Relaxed structures: amorphous SiO2/HfO2 with an oxide layer of 75% Ho and 25% Sc

Each slab has the added oxide between SiO2 below and HfO2 above. Learned potentials melted, quenched and relaxed it. DFT then relaxed only its middle, for up to 12 steps.

A slab (Hf24Ho6O108Sc2Si24), relaxed in r2SCAN:
164
Lattice="10.5 0 0 0 10.5 0 0 0 29" pbc="T T F"
O 8.34 2.939 5.154
O 9.342 5.638 5.394
O 2.795 9.296 5.585
O 4.373 0.968 5.743
O 0.24 7.899 5.718
O 0.444 3.66 5.753
Si 9.357 4.074 5.84
O 2.63 5.498 5.859
O 7.881 7.636 6.115
O 5.598 9.187 6.165
O 5.832 3.13 6.283
Si 9.432 7.019 6.262
Si 4.148 9.952 6.29
O 2.979 3.093 6.359
Si 1.805 4.212 6.484
O 5.072 6.774 6.452
Si 1.552 8.604 6.457
Si 4.413 2.364 6.591
Si 7.42 2.819 6.563
Si 6.339 7.835 6.729
Si 3.541 6.37 6.907
O 8.438 3.956 7.239
O 2.469 7.542 7.322
O 0.802 9.751 7.321
O 7.462 1.465 7.496
O 9.897 6.681 7.802
O 1.189 4.68 7.941
O 3.784 10.035 7.883
O 4.423 2.023 8.179
O 3.766 5.393 8.182
O 6.7 7.83 8.307
O 9.77 1.144 8.547
Si 0.62 0.262 8.56
O 1.883 1.278 8.561
Si 3.447 0.871 8.744
Si 0.252 5.694 8.802
Si 8.202 1.289 8.951
O 5.884 4.113 9.391
O 7.64 10.396 9.505
Si 4.608 5.114 9.555
O 10.019 4.648 9.804
O 0.965 6.759 9.832
Si 6.045 7.825 9.8
O 7.936 2.506 9.909
O 0.589 9.972 9.977
O 5.338 6.442 10.067
O 4.858 8.887 10.142
O 3.806 0.69 10.307
Si 6.963 3.639 10.517
O 3.613 4.708 10.773
O 7.247 8.198 10.826
Si 7.529 9.783 10.993
O 7.929 4.719 11.217
Si 4.635 10.113 11.174
Si 9.567 4.528 11.392
Si 0.841 6.872 11.447
Si 0.05 9.914 11.48
O 6.205 0.015 11.642
O 6.086 2.917 11.659
O 8.928 10.048 11.716
O 10.196 5.908 12.042
O 0.39 8.368 11.96
O 2.3 6.612 12.094
Si 3.401 5.418 12.233
O 9.994 3.298 12.325
O 3.97 9.963 12.634
O 0.622 0.272 12.681
O 4.697 5.868 13.008
Si 6.14 2.891 13.252
O 2.613 4.388 13.286
O 4.549 2.559 13.606
O 6.789 1.561 13.93
Hf 5.32 0.123 14.003
O 6.875 4.059 14.034
Ho 0.28 2.051 14.059
Sc 0.087 9.04 14.114
O 6.416 9.118 14.24
Si 3.315 3.325 14.328
O 2.207 2.305 14.726
O 1.497 7.934 14.845
Ho 5.774 5.737 14.917
O 9.105 8.172 14.855
O 0.619 0.083 15.346
O 3.914 4.292 15.49
Ho 2.354 6.082 15.463
O 4.434 0.212 15.753
O 9.9 3.284 15.779
O 3.959 7.381 15.824
Hf 7.626 8.931 15.828
O 8.247 0.396 15.915
Ho 7.683 2.627 15.852
Ho 2.52 9.501 15.927
O 6.589 7.176 16.295
O 6.442 4.42 16.599
Ho 9.947 0.326 17.297
O 1.274 5.809 17.295
O 6.227 1.984 17.475
Hf 5.056 7.534 17.59
O 8.856 8.782 17.625
O 6.268 9.368 17.554
O 3.707 2.173 17.701
O 8.778 2.315 17.704
Hf 10.248 3.765 17.73
O 9.13 5.567 17.747
O 1.107 9.191 17.743
Hf 5.012 3.798 17.764
O 4.12 5.654 17.829
O 3.743 9.17 17.766
Hf 4.92 0.447 17.938
O 0.848 1.85 18.075
Sc 10.282 7.282 18.054
Hf 2.469 5.642 19.13
O 6.511 7.191 19.055
Hf 7.506 2.082 19.248
Hf 2.382 2.3 19.22
O 1.234 4.036 19.2
Hf 7.76 5.556 19.208
Hf 7.59 9.088 19.203
O 6.437 3.931 19.256
Hf 2.404 8.927 19.279
O 6.264 0.395 19.511
O 1.217 7.266 19.494
O 8.878 0.293 19.564
O 3.39 0.386 19.601
O 3.754 7.429 19.641
O 9.012 3.824 19.66
O 3.721 3.885 19.656
O 8.969 7.362 19.71
O 2.536 2.117 21.325
O 7.787 2.117 21.315
O 2.537 5.616 21.326
O 7.788 5.616 21.315
O 2.536 9.119 21.326
O 7.787 9.118 21.315
O 5.062 2.112 21.52
O 10.315 2.114 21.515
O 5.062 5.612 21.518
O 10.315 5.614 21.513
O 5.062 9.113 21.52
O 10.313 9.112 21.516
Hf 3.949 0.363 21.812
Hf 9.201 0.363 21.8
Hf 3.949 3.862 21.811
Hf 9.201 3.863 21.799
Hf 3.95 7.362 21.81
Hf 9.201 7.362 21.799
Hf 1.284 2.112 22.908
Hf 6.538 2.112 22.902
Hf 1.283 5.612 22.907
Hf 6.538 5.611 22.901
Hf 1.284 9.112 22.908
Hf 6.538 9.111 22.902
O 0.137 0.363 23.328
O 2.578 0.366 23.284
O 5.391 0.362 23.333
O 7.831 0.365 23.272
O 0.137 3.864 23.329
O 2.578 3.863 23.283
O 5.391 3.862 23.333
O 7.831 3.864 23.27
O 0.136 7.361 23.33
O 2.579 7.365 23.282
O 5.391 7.361 23.333
O 7.83 7.364 23.269

A slab (Hf24Ho6O108Sc2Si24), relaxed in r2SCAN:
164
Lattice="10.5 0 0 0 10.5 0 0 0 29" pbc="T T F"
O 6.88 1.986 5.22
O 9.453 3.037 5.209
O 0.9 5.006 5.313
O 8.8 5.603 5.434
O 7.811 8.13 5.455
O 8.746 0.333 5.593
O 3.539 5.602 5.611
O 6.226 5.941 5.713
Si 8.409 1.913 5.796
Si 9.922 4.499 5.83
O 1.839 7.519 5.824
O 4.389 0.881 5.872
O 4.967 3.49 5.919
Si 5.539 1.998 6.143
Si 2.026 5.938 6.077
Si 7.684 6.596 6.056
O 10.185 8.838 6.142
O 2.057 10.131 6.124
Si 4.941 5.082 6.229
Si 8.664 9.329 6.203
Si 1.22 8.806 6.566
Si 3.386 0.126 6.914
O 8.416 2.32 7.367
O 10.035 4.465 7.458
O 3.985 9.291 7.599
O 5.978 1.661 7.689
O 1.813 5.718 7.678
O 7.998 6.759 7.671
O 8.048 9.364 7.723
O 4.933 5.23 7.833
O 3.024 1.074 8.157
O 1.264 8.725 8.188
O 1.68 3.224 8.256
Si 0.859 4.606 8.373
O 5.887 7.891 8.382
Si 7.259 2.281 8.482
Si 7.469 8.053 8.523
Si 4.512 8.521 8.901
Si 2.775 2.352 9.079
O 6.69 3.685 9.123
Si 5.191 4.37 9.177
O 4.131 3.174 9.273
O 3.519 7.359 9.412
O 9.899 10.018 9.39
Si 0.676 9.035 9.64
O 7.957 1.406 9.704
O 0.46 5.021 9.874
O 7.84 8.15 10.062
O 4.814 9.539 10.124
Si 9.143 0.533 10.396
O 4.88 5.349 10.446
O 0.36 7.624 10.367
O 2.298 1.941 10.562
O 1.634 9.899 10.621
Si 3.816 6.533 10.784
Si 0.743 6.168 10.986
O 10.327 1.381 11.156
Si 1.44 0.84 11.371
O 2.361 6.084 11.366
Si 7.828 8.669 11.589
O 8.606 10.115 11.639
Si 4.79 9.191 11.721
O 4.404 7.586 11.853
O 6.365 9.118 12.206
O 0.085 5.929 12.419
O 8.241 7.497 12.543
O 3.909 10.155 12.564
O 1.526 0.783 12.96
O 6.393 5.723 13.511
Ho 10.08 1.428 13.764
Ho 8.744 5.661 13.841
Ho 1.67 6.542 13.948
O 9.351 3.397 13.976
Sc 6.554 7.747 14.022
O 3.683 5.864 14.212
Si 5.167 5.309 14.544
O 1.001 8.541 14.477
Ho 3.013 10.027 14.531
O 4.967 8.721 14.747
O 5.101 3.712 14.839
O 8.213 7.634 15.061
O 0.308 5.501 15.177
O 8.986 0.274 15.299
O 0.71 2.089 15.441
O 5.709 6.161 15.842
O 3.506 1.226 15.854
Hf 10.068 3.736 15.867
Ho 9.862 8.706 15.902
O 8.29 4.818 15.953
O 6.694 1.403 16.178
Hf 5.014 2.463 16.3
O 2.831 8.83 16.421
Sc 4.621 7.903 16.503
Si 8.203 1.008 16.573
O 9.043 2.294 17.167
Ho 1.809 1.615 17.367
Hf 7.248 5.393 17.49
O 0.427 9.988 17.639
O 0.707 3.688 17.689
O 6.001 3.752 17.687
O 8.557 7.231 17.715
O 5.467 9.555 17.673
O 8.278 10.274 17.685
O 3.461 3.165 17.821
O 3.345 6.653 17.798
O 0.785 6.904 17.933
O 6.006 6.999 18.05
Hf 2.021 8.698 18.247
Hf 1.972 5.18 18.338
Hf 7.21 8.644 18.384
O 2.878 0.14 18.576
O 8.705 4.937 18.92
Hf 9.715 3.127 19.35
Hf 4.824 3.51 19.373
Hf 9.823 6.887 19.357
Hf 4.599 10.227 19.392
Hf 9.783 10.425 19.405
Hf 4.584 6.752 19.497
O 0.676 1.63 19.637
O 5.414 1.595 19.722
O 8.627 1.57 19.716
O 3.392 5.021 19.742
O 3.454 8.451 19.668
O 8.669 8.691 19.77
O 5.961 5.139 19.904
O 0.654 5.177 19.877
O 0.658 8.613 19.891
O 5.965 8.626 19.985
O 4.75 3.355 21.539
O 9.999 3.35 21.531
O 4.75 6.855 21.538
O 9.998 6.854 21.531
O 4.751 10.358 21.538
O 10 10.355 21.535
O 2.03 3.357 21.726
O 7.279 3.357 21.732
O 2.029 6.855 21.731
O 7.279 6.859 21.738
O 2.031 10.354 21.73
O 7.28 10.36 21.733
Hf 0.915 1.605 22.012
Hf 6.165 1.608 22.022
Hf 0.917 5.104 22.013
Hf 6.167 5.107 22.023
Hf 0.917 8.605 22.014
Hf 6.168 8.609 22.021
Hf 3.501 3.355 23.122
Hf 8.755 3.355 23.119
Hf 3.503 6.854 23.123
Hf 8.757 6.855 23.122
Hf 3.503 10.355 23.122
Hf 8.754 10.357 23.121
O 2.358 1.607 23.538
O 4.801 1.605 23.498
O 7.609 1.608 23.546
O 10.053 1.606 23.491
O 2.358 5.105 23.543
O 4.801 5.106 23.497
O 7.612 5.106 23.549
O 10.053 5.103 23.488
O 2.359 8.606 23.544
O 4.801 8.604 23.494
O 7.611 8.611 23.548
O 10.053 8.6 23.49

A slab (Hf24Ho6O108Sc2Si24), relaxed in r2SCAN:
164
Lattice="10.5 0 0 0 10.5 0 0 0 30" pbc="T T F"
O 8.882 0.385 5.434
O 0.942 1.291 5.527
O 6.196 0.616 5.746
O 3.593 0.827 5.661
O 0.524 9.231 5.657
O 0.556 6.672 5.888
Si 10.387 0.167 6.014
O 7.774 2.646 6.227
O 2.601 3.229 6.169
Si 7.65 1.052 6.28
Si 2.325 1.642 6.27
O 9.667 4.363 6.385
O 2.803 8.039 6.393
Si 1.197 8.036 6.509
Si 4.857 0.524 6.645
O 7.023 5.058 6.65
O 5.389 7.23 6.576
Si 8.195 3.984 7.006
O 4.294 5.002 6.981
Si 0.125 5.529 6.955
Si 5.708 5.776 7.238
Si 4.173 8.086 7.254
O 4.696 9.592 7.346
Si 2.924 4.26 7.384
O 10.269 0.291 7.624
O 1.544 5.079 7.615
O 7.701 0.554 7.832
O 2.305 1.253 7.873
O 4.858 1.587 7.903
O 9.619 6.216 8.049
O 0.794 8.129 8.107
O 8.791 8.791 8.529
Si 8.999 10.402 8.534
O 8.339 3.732 8.603
O 3.883 7.493 8.747
Si 3.509 1.893 8.78
O 3.242 3.494 8.789
O 5.988 5.991 8.825
Si 9.894 7.629 8.785
Si 4.856 6.684 9.771
O 9.349 0.232 10.055
Si 8.581 3.902 10.158
O 3.713 1.373 10.28
O 9.79 7.542 10.439
O 10.087 4.423 10.47
O 4.218 5.489 10.575
O 8.366 2.468 10.893
O 7.536 4.867 10.911
O 5.414 7.762 10.867
O 2.174 4.061 11.026
O 0.46 2.103 11.126
Si 9.518 1.364 11.162
Si 0.702 3.685 11.397
Si 3.352 4.893 11.803
Si 9.123 7.76 11.922
O 7.588 8.359 12.104
Ho 4.252 1.742 12.285
Si 6.123 7.638 12.297
Si 7.712 5.228 12.477
O 9.37 0.755 12.621
O 4.194 3.809 12.64
O 2.66 6.114 12.567
O 9.017 6.243 12.584
O 6.398 6.131 12.827
O 0.467 4.211 12.948
O 10.142 8.477 12.943
O 2.211 1.602 13.358
O 6.323 1.447 13.474
O 7.881 4.034 13.529
O 5.104 8.155 13.528
O 2.223 8.805 13.641
Ho 1.03 6.709 13.678
O 4.257 0.05 13.928
Sc 8.206 1.744 14.035
Ho 0.481 10.414 13.965
Si 3.743 9.055 14.056
Si 0.275 3.786 14.524
O 9.999 2.422 14.71
Si 2.445 1.995 14.893
O 9.017 10.443 14.991
O 1.801 3.52 15.146
Sc 5.627 0.958 15.224
O 10.096 5.083 15.199
O 7.587 7.005 15.318
O 2.342 6.343 15.355
O 3.905 2.195 15.628
Ho 7.948 4.801 15.602
O 0.262 8.253 15.7
O 3.831 8.617 15.666
Hf 8.755 8.668 15.721
O 1.808 0.784 15.775
Hf 5.663 7.563 15.789
O 7.05 2.543 15.867
O 6.608 9.534 15.866
O 5.168 5.746 16.308
Hf 2.044 7.855 16.565
Ho 3.224 4.572 16.698
O 5.222 0.77 17.503
Hf 3.137 0.977 17.544
O 8.341 8.541 17.624
O 2.253 2.756 17.825
O 7.678 4.502 17.778
O 5.673 7.885 17.78
O 2.178 9.648 17.816
Hf 6.651 2.663 17.872
O 2.238 6.344 17.854
O 7.834 0.891 18.003
O 5.032 3.768 18
Hf 6.633 9.739 18.001
Ho 5.738 5.81 18.624
O 9.976 2.862 18.835
O 9.963 6.305 18.778
O 10.028 9.818 19.079
Hf 9.2 1.121 19.536
Hf 9.049 4.61 19.483
Hf 9.108 8.018 19.532
O 3.144 0.918 19.573
Hf 1.525 2.921 19.715
O 3.009 4.595 19.74
O 7.493 2.794 19.823
Hf 1.593 6.294 19.778
O 7.533 6.254 19.839
O 2.991 8.009 19.822
Hf 1.538 9.711 19.789
O 7.387 9.5 19.866
O 0.683 1.119 20.242
O 0.504 4.589 20.294
O 0.525 7.979 20.334
O 5.057 6.217 20.819
O 5.008 2.744 21.029
O 5.002 9.768 21.025
O 8.464 0.972 21.455
O 8.471 4.505 21.476
O 8.478 7.974 21.509
Hf 4.034 1.003 21.563
O 2.546 2.751 21.585
Hf 3.988 4.471 21.558
Hf 4.002 8.024 21.551
O 2.546 9.796 21.629
O 2.593 6.248 21.655
Hf 6.943 2.751 21.874
Hf 6.942 6.255 21.874
Hf 6.943 9.752 21.877
O 6.053 1.002 22.499
O 0.028 2.742 22.53
O 6.054 4.503 22.492
O 0.027 6.248 22.533
O 6.052 8.002 22.501
O 0.027 9.746 22.542
Hf 9.465 1 23.247
Hf 9.467 4.501 23.234
Hf 9.465 8.001 23.242
O 3.105 0.998 23.42
O 3.107 4.502 23.419
O 3.109 8.001 23.43
Hf 1.779 2.747 23.467
Hf 1.78 6.249 23.469
Hf 1.78 9.746 23.472
O 8.251 2.75 23.593
O 8.249 6.244 23.589
O 8.248 9.746 23.6
O 0.739 1 24.316
O 0.74 4.495 24.307
O 0.738 7.995 24.314

A slab (Hf24Ho6O108Sc2Si24), relaxed in r2SCAN:
164
Lattice="10.5 0 0 0 10.5 0 0 0 29" pbc="T T F"
O 8.595 2.858 5.182
O 10.207 0.818 5.446
O 0.786 3.398 5.358
O 5.875 2.416 5.503
O 2.65 5.409 5.52
O 3.262 2.797 5.657
O 3.583 8.041 5.73
O 1.741 9.798 5.722
Si 10.053 2.413 5.784
O 4.184 0.282 5.942
Si 7.246 3.088 6.083
Si 2.167 3.931 6.061
O 9.866 8.601 6.14
Si 4.482 1.883 6.187
O 5.073 6.066 6.294
Si 3.532 6.531 6.334
O 7.477 7.368 6.332
Si 3.209 9.513 6.318
Si 0.245 10.005 6.256
O 7.181 4.684 6.366
Si 6.567 6.095 6.869
Si 8.673 8.107 7.164
O 10.048 2.59 7.394
O 7.49 2.323 7.492
O 2.063 4.099 7.696
O 4.572 2.184 7.777
O 0.291 10.341 7.847
O 2.935 6.519 7.855
O 3.147 9.309 7.92
O 8.343 9.506 7.959
Si 8.811 2.454 8.414
O 8.938 7.068 8.433
O 6.499 6.269 8.49
Si 2.335 5.307 8.767
Si 9.527 10.202 8.856
O 8.955 3.845 9.194
O 8.978 1.143 9.337
O 0.778 5.53 9.313
Si 4.403 1.815 9.353
Si 7.761 6.66 9.513
Si 3.476 9.383 9.466
O 3.682 0.45 9.734
O 4.822 8.601 9.844
O 5.873 1.879 10.046
Si 10.004 4.772 10.05
O 3.413 5.349 9.955
O 3.46 2.859 10.184
O 10.095 9.444 10.191
O 2.199 8.81 10.267
O 8.731 5.791 10.566
O 7.081 7.587 10.643
Si 3.871 4.201 10.978
Si 0.924 9.271 11.131
O 0.121 3.975 11.249
O 5.502 4.156 11.216
Si 5.777 8.479 11.159
Si 6.106 2.623 11.461
O 7.679 2.577 11.797
O 6.301 9.854 11.769
O 1.344 0.128 11.904
O 4.988 7.684 12.324
O 0.698 8.215 12.308
O 3.126 4.525 12.382
O 5.145 2.046 12.648
O 10.328 1.968 12.805
Ho 8.075 5.811 13.02
Si 8.692 2.225 13.06
O 10.301 5.992 13.056
Si 1.1 1.019 13.211
Ho 0.982 4.121 13.153
O 2.472 1.962 13.37
Ho 4.055 6.223 13.455
Si 0.585 7.28 13.617
O 8.809 3.693 13.745
O 6.058 5.212 13.827
O 7.618 7.858 13.84
Ho 6.668 9.9 13.83
O 8.077 1.004 13.879
Si 4.077 1.918 13.873
O 1.988 6.698 14.216
O 4.402 0.433 14.475
O 0.748 0.372 14.623
O 10.331 8.093 14.82
O 4.343 3.035 15.016
O 0.752 3.389 15.241
O 8.955 5.754 15.213
Hf 5.618 4.608 15.617
Sc 8.283 7.519 15.603
Sc 9.327 3.973 15.729
O 4.062 5.872 15.657
O 2.382 9.129 15.749
O 6.045 9.485 16.062
Hf 0.346 9.617 16.109
O 7.289 3.37 16.293
Hf 4.055 10.094 16.322
O 6.737 6.255 16.434
O 8.717 9.384 16.495
Ho 2.521 7.1 16.626
Ho 1.487 2.519 17.101
O 0.251 0.754 17.485
O 3.055 0.791 17.584
O 10.411 4.018 17.564
O 0.647 8.092 17.56
O 3.922 8.494 17.599
Hf 7.201 9.854 17.744
O 5.599 0.964 17.77
O 5.397 4.396 17.837
Hf 6.779 2.712 18.079
Hf 6.961 6.018 18.32
O 8.1 1.247 18.368
O 8.859 6.493 18.522
O 6.465 8.033 18.492
O 3.249 6.245 18.752
O 2.953 2.987 18.91
O 7.838 4.169 19.024
O 8.674 9.434 19.166
Hf 9.842 0.742 19.303
Hf 4.179 1.162 19.251
Hf 9.795 4.56 19.323
Hf 4.608 7.905 19.316
Hf 10.121 7.966 19.253
Hf 4.065 4.551 19.369
O 0.058 2.647 19.833
O 5.453 2.683 19.815
O 5.039 9.835 19.829
O 5.576 6.102 19.892
O 0.427 6.161 19.919
O 0.568 9.721 19.914
O 4.306 0.95 21.509
O 9.557 0.956 21.503
O 4.303 4.453 21.507
O 9.552 4.455 21.504
O 9.555 7.947 21.506
O 4.305 7.953 21.51
O 1.582 0.949 21.705
O 6.834 0.95 21.696
O 1.58 4.45 21.709
O 6.83 4.45 21.697
O 1.582 7.944 21.708
O 6.832 7.95 21.698
Hf 0.468 2.699 21.991
Hf 5.716 2.699 21.988
Hf 0.466 6.197 21.997
Hf 5.716 6.2 21.986
Hf 0.469 9.697 21.99
Hf 5.716 9.7 21.991
Hf 3.053 0.947 23.094
Hf 8.303 0.95 23.086
Hf 3.054 4.447 23.095
Hf 8.3 4.449 23.088
Hf 3.054 7.946 23.097
Hf 8.301 7.949 23.089
O 1.905 2.698 23.521
O 4.347 2.699 23.46
O 7.153 2.7 23.514
O 9.594 2.702 23.459
O 1.907 6.197 23.527
O 4.35 6.2 23.463
O 7.154 6.2 23.512
O 9.595 6.199 23.468
O 1.905 9.696 23.519
O 4.347 9.702 23.466
O 7.155 9.7 23.515
O 9.595 9.702 23.457

A slab (Hf24Ho6O108Sc2Si24), relaxed in r2SCAN:
164
Lattice="10.5 0 0 0 10.5 0 0 0 29" pbc="T T F"
O 2.804 2.815 5.201
O 8.186 3.61 5.182
O 5.684 2.677 5.348
O 4.209 0.537 5.412
O 9.304 6.249 5.439
O 0.268 4.088 5.522
O 7.726 0.898 5.566
O 0.856 7.983 5.623
Si 4.201 2.12 5.774
O 6.186 9.282 5.844
Si 7.235 2.443 5.856
Si 9.264 4.665 5.855
O 3.549 8.567 5.931
O 8.827 8.846 5.865
Si 1.425 3.113 6.092
Si 9.853 7.605 6.175
Si 4.667 9.713 6.232
Si 7.643 9.903 6.258
O 0.707 1.694 6.486
Si 2.077 8.446 6.607
O 1.689 9.894 7.212
O 4.124 2.274 7.38
O 8.797 4.752 7.41
O 7.365 2.613 7.479
O 1.978 3.761 7.478
Si 0.971 0.713 7.769
O 2.145 7.383 7.84
O 10.065 7.369 7.801
O 4.688 10.034 7.821
O 7.71 10.076 7.868
Si 2.926 2.761 8.347
Si 7.881 3.848 8.396
O 10.11 0.345 8.532
O 1.993 1.491 8.776
Si 0.854 7.152 8.804
Si 8.435 0.39 9.069
O 6.719 4.714 9.104
Si 5.462 10.451 9.243
O 6.793 0.934 9.355
O 3.592 3.576 9.537
O 0.995 5.711 9.534
O 8.818 3.192 9.578
O 0.692 8.269 9.955
O 5.624 9.072 10.079
O 4.478 0.805 10.236
O 8.725 0.221 10.644
Si 6.608 5.287 10.628
O 6.669 6.87 10.678
Si 3.862 3.969 11.047
Si 1.105 5.369 11.121
Si 9.038 3.62 11.158
O 5.161 4.903 11.257
O 0.004 4.229 11.418
Si 5.861 8.098 11.355
O 7.84 4.669 11.482
O 2.598 4.845 11.557
Si 0.461 8.234 11.579
Si 4.94 1.246 11.731
O 9.393 8.311 11.926
Si 8.128 0.937 12.004
O 6.54 1.304 11.978
O 4.215 2.697 11.967
O 0.889 6.688 11.995
O 8.904 2.354 12.127
O 4.546 7.67 12.186
O 1.374 9.308 12.298
O 6.859 8.793 12.406
O 4.254 0.463 12.948
Si 8.36 8.849 13.057
O 8.568 10.477 13.216
Ho 3.211 9.07 13.265
Ho 3.868 5.687 13.899
O 2.952 3.793 14.084
O 2.472 7.332 14.312
Sc 3.423 1.857 14.382
O 8.435 8.047 14.411
O 5.779 5.51 14.777
O 1.554 1.827 15.177
O 3.189 9.987 15.294
O 7.072 1.619 15.465
Ho 6.969 7.199 15.664
Ho 6.568 3.738 15.872
Ho 1.738 3.902 15.884
O 0.346 5.594 15.943
O 6.231 9.406 15.931
O 4.37 2.42 15.984
Hf 1.478 7.198 16.005
Sc 1.519 0.137 16.104
O 3.148 5.642 16.107
O 0.386 8.942 16.125
O 8.048 5.392 16.252
Si 6.764 0.361 16.371
O 8.038 0.254 17.538
O 5.401 7.184 17.464
Ho 4.337 9.205 17.454
O 5.601 0.659 17.563
Hf 9.439 5.464 17.642
O 8.058 7.674 17.615
O 0.141 0.456 17.726
O 2.856 0.518 17.735
O 0.057 3.646 17.659
O 5.367 4.044 17.716
O 2.683 7.56 17.682
O 7.94 3.394 17.758
O 2.776 3.775 17.859
O 0.04 7.217 17.872
Hf 9.602 9.041 17.901
Hf 4.203 2.21 18.018
Hf 4.093 5.694 17.954
Hf 9.444 2.039 18.228
Hf 6.811 7.401 19.21
O 5.711 9.143 19.237
Hf 6.753 3.973 19.332
Hf 1.657 0.312 19.379
Hf 6.806 0.332 19.375
Hf 1.466 3.804 19.396
Hf 1.515 7.337 19.376
O 0.423 9.117 19.444
O 5.697 2.169 19.506
O 0.475 5.506 19.497
O 8.232 5.582 19.491
O 5.677 5.712 19.532
O 0.4 2.078 19.659
O 3.001 5.716 19.688
O 8.261 9.204 19.724
O 8.259 1.934 19.817
O 2.982 2.086 19.785
O 2.942 9.17 19.767
O 1.862 0.376 21.423
O 7.113 0.369 21.424
O 1.859 3.864 21.42
O 7.109 3.872 21.423
O 1.864 7.37 21.419
O 7.112 7.369 21.424
O 4.392 0.37 21.614
O 9.639 0.369 21.621
O 4.388 3.868 21.617
O 9.637 3.87 21.619
O 4.39 7.37 21.62
O 9.64 7.368 21.613
Hf 3.273 2.118 21.907
Hf 8.525 2.119 21.907
Hf 3.277 5.619 21.903
Hf 8.524 5.619 21.908
Hf 3.278 9.121 21.905
Hf 8.526 9.118 21.908
Hf 0.612 0.369 23.009
Hf 5.861 0.369 23.007
Hf 0.611 3.868 23.006
Hf 5.858 3.868 23.007
Hf 0.612 7.367 23.002
Hf 5.862 7.368 23.01
O 1.904 2.12 23.383
O 4.712 2.118 23.433
O 7.153 2.121 23.378
O 9.963 2.12 23.435
O 1.906 5.618 23.373
O 4.713 5.619 23.432
O 7.155 5.621 23.383
O 9.965 5.622 23.433
O 1.906 9.121 23.375
O 4.714 9.122 23.435
O 7.156 9.119 23.381
O 9.965 9.116 23.433

A slab (Hf24Ho6O108Sc2Si24), relaxed in r2SCAN:
164
Lattice="10.5 0 0 0 10.5 0 0 0 29" pbc="T T F"
O 7.322 1.73 5.229
O 6.641 9.567 5.309
O 9.236 10.458 5.338
O 7.77 4.581 5.547
O 7.495 7.1 5.495
O 0.609 8.67 5.454
O 1.306 0.767 5.697
Si 7.697 0.242 5.781
O 10.034 6.24 5.76
O 4.83 7.526 5.897
O 2.22 6.694 5.954
Si 6.352 8.117 6.041
Si 0.179 10.134 5.992
Si 7.357 3.101 6.136
Si 8.454 5.959 6.137
O 3.028 2.708 6.168
O 4.219 4.967 6.257
Si 0.727 7.261 6.255
Si 3.73 6.478 6.521
O 5.844 3.1 6.753
Si 1.938 1.7 6.87
Si 4.263 3.494 6.924
O 8.655 2.882 7.064
O 7.672 0.173 7.415
O 6.643 8.289 7.624
O 0.143 10.117 7.622
O 0.671 2.4 7.67
O 8.443 6.073 7.77
O 0.541 7.594 7.855
O 2.887 0.908 7.956
O 3.634 6.554 8.119
Si 9.725 2.888 8.252
Si 7.491 9.409 8.424
O 3.903 3.24 8.516
Si 0.024 8.908 8.703
O 10.012 4.357 8.886
O 8.907 8.762 8.899
Si 3.562 1.768 9.208
Si 9.063 5.635 9.222
O 9.167 1.991 9.467
Si 3.816 7.058 9.652
O 6.758 9.89 9.725
O 4.661 8.431 9.818
O 4.961 1.281 9.859
O 0.671 9.294 10.068
O 7.744 5.552 10.206
O 10.093 6.495 10.197
O 2.354 1.648 10.319
O 2.408 7.461 10.353
O 4.475 5.956 10.633
Si 5.865 9.017 10.72
Si 9.011 1.844 11.083
Si 1.558 8.546 11.159
Si 5.804 1.245 11.311
O 7.468 1.312 11.302
O 6.783 7.844 11.31
O 10.403 0.913 11.45
Si 1.545 0.954 11.545
Si 7.389 6.363 11.584
Si 10.255 6.394 11.829
O 2.211 9.895 11.841
O 5.426 10.138 11.821
O 9.267 3.115 12.012
O 5.159 2.328 12.242
Si 4.658 5.939 12.271
O 0.722 7.697 12.268
O 8.76 6.549 12.436
O 0.559 5.194 12.505
O 6.256 5.678 12.511
O 1.886 1.819 12.857
O 3.777 4.817 12.973
O 4.035 7.298 13.002
Sc 0.326 3.146 13.269
Ho 3.604 9.426 13.797
Ho 3.865 2.742 13.903
Ho 2.149 6.02 13.936
O 1.881 3.961 14.246
O 4.446 0.701 14.331
O 1.85 9.664 14.796
O 0.185 2.347 15.207
O 5.864 2.746 15.359
O 9.692 9.978 15.402
O 7.058 9.083 15.486
Ho 5.964 0.46 15.724
O 6.016 5.465 15.686
Hf 0.756 0.435 15.774
O 0.143 5.476 15.771
O 3.003 5.568 15.935
Hf 6.01 7.508 15.943
O 4.415 8.811 15.893
Hf 1.302 3.928 16.145
O 2.906 2.505 16.194
Si 6.184 3.98 16.309
Ho 8.694 9.254 17.115
O 7.546 3.848 17.237
O 7.502 7.232 17.306
Ho 9.202 5.705 17.436
O 2.297 0.229 17.544
O 7.459 0.692 17.455
O 5.051 3.895 17.587
O 4.856 0.436 17.705
O 10.192 0.578 17.681
O 10.255 3.629 17.673
Hf 3.702 5.674 17.743
O 10.159 7.646 17.679
O 5.039 7.345 17.77
Hf 3.502 2.015 17.994
Sc 8.803 2.125 18.011
Hf 3.585 9.078 18.032
O 2.354 4.236 18.178
O 2.51 7.206 18.202
Hf 6.308 0.436 19.224
O 7.331 9.166 19.185
Hf 0.898 0.332 19.277
Hf 6.308 3.955 19.335
Hf 6.458 7.353 19.266
Hf 0.787 7.615 19.263
O 2.074 2.042 19.403
Hf 0.815 3.718 19.375
O 7.492 5.6 19.381
O 7.395 2.234 19.485
O 2.13 9.223 19.488
O 10.48 5.65 19.578
O 4.844 2.215 19.677
O 4.841 5.579 19.689
O 4.818 9.192 19.66
O 10.053 2.13 19.782
O 10.116 9.236 19.801
O 0.768 0.415 21.4
O 6.017 0.415 21.39
O 0.766 3.913 21.397
O 6.015 3.918 21.39
O 0.768 7.419 21.396
O 6.016 7.414 21.388
O 3.489 0.418 21.583
O 8.742 0.416 21.59
O 3.486 3.916 21.582
O 8.74 3.917 21.59
O 3.49 7.416 21.59
O 8.739 7.419 21.585
Hf 4.605 2.168 21.869
Hf 9.857 2.167 21.882
Hf 4.603 5.665 21.872
Hf 9.853 5.669 21.875
Hf 4.606 9.168 21.87
Hf 9.858 9.166 21.881
Hf 2.024 0.415 22.981
Hf 7.269 0.414 22.976
Hf 2.019 3.914 22.98
Hf 7.266 3.916 22.976
Hf 2.019 7.416 22.98
Hf 7.266 7.415 22.975
O 5.973 2.169 23.343
O 0.722 5.67 23.348
O 5.969 5.667 23.347
O 5.974 9.167 23.344
O 0.725 2.167 23.358
O 3.169 2.166 23.399
O 8.414 2.166 23.403
O 3.164 5.662 23.4
O 8.412 5.668 23.399
O 0.727 9.165 23.355
O 3.17 9.169 23.399
O 8.415 9.164 23.403
